Relaxed point defects in Zn2Sn5P8 (P-42m)

Each is one defect in a periodic cell, named by the atoms that it adds and removes. Nearby atoms may have rearranged, and its site needn't be the most stable one. Unless it was free, the lattice is the bulk crystal's, which may come from another functional.

One Zn vacancy (P32Sn20Zn7), relaxed in r2SCAN:
59
Lattice="-11.2899 0 0 0 -11.2899 0 16.9349 16.9349 11.2552" pbc="T T T"
Sn -8.47 -8.47 0.003
Sn -2.82 -2.82 0.003
Sn -2.755 -8.535 0.052
Sn -8.535 -2.755 0.052
P -6.897 -6.897 1.239
P -1.194 -6.917 1.238
P -4.393 -4.393 1.239
P 1.194 -4.373 1.238
P -6.917 -1.195 1.238
P -4.373 1.194 1.238
P -1.256 -1.256 1.251
P 1.256 1.256 1.251
Sn -2.8 -5.664 2.769
Sn 2.8 -5.626 2.769
Sn -5.664 -2.8 2.769
Sn 0.041 -2.767 2.846
Sn -2.766 0.041 2.846
Sn 2.766 -0.041 2.846
Sn -5.626 2.8 2.769
Sn -0.041 2.766 2.846
P -1.366 -4.264 4.338
P 4.225 -4.225 4.32
P -4.264 -1.366 4.338
P 4.264 1.365 4.338
P -4.225 4.225 4.32
P 1.366 4.264 4.338
P 1.31 -1.31 4.432
P -1.31 1.31 4.432
Zn -3.035 -3.035 5.34
Zn 3.035 3.035 5.34
Zn 2.783 -2.784 5.544
Zn -2.783 2.783 5.544
Zn 5.645 5.645 5.583
Zn 5.645 0 5.716
Zn 0 5.645 5.716
P -0.804 -0.805 6.898
P 0.804 0.804 6.898
P 7.103 1.413 6.916
P 4.242 4.242 6.925
P 9.876 4.187 6.916
P 7.048 7.048 6.925
P 1.413 7.103 6.916
P 4.187 9.876 6.916
Sn 5.664 2.801 8.447
Sn 8.489 5.626 8.447
Sn 2.801 5.663 8.447
Sn 5.626 8.488 8.447
Sn 11.227 2.697 8.468
Sn 11.353 8.593 8.468
Sn 2.697 11.227 8.468
Sn 8.593 11.353 8.468
P 12.529 4.322 9.948
P 10.051 6.967 9.948
P 6.967 10.05 9.948
P 4.323 12.529 9.948
P 6.853 4.436 10.008
P 4.436 6.853 10.008
P 12.602 9.978 10.161
P 9.978 12.602 10.161
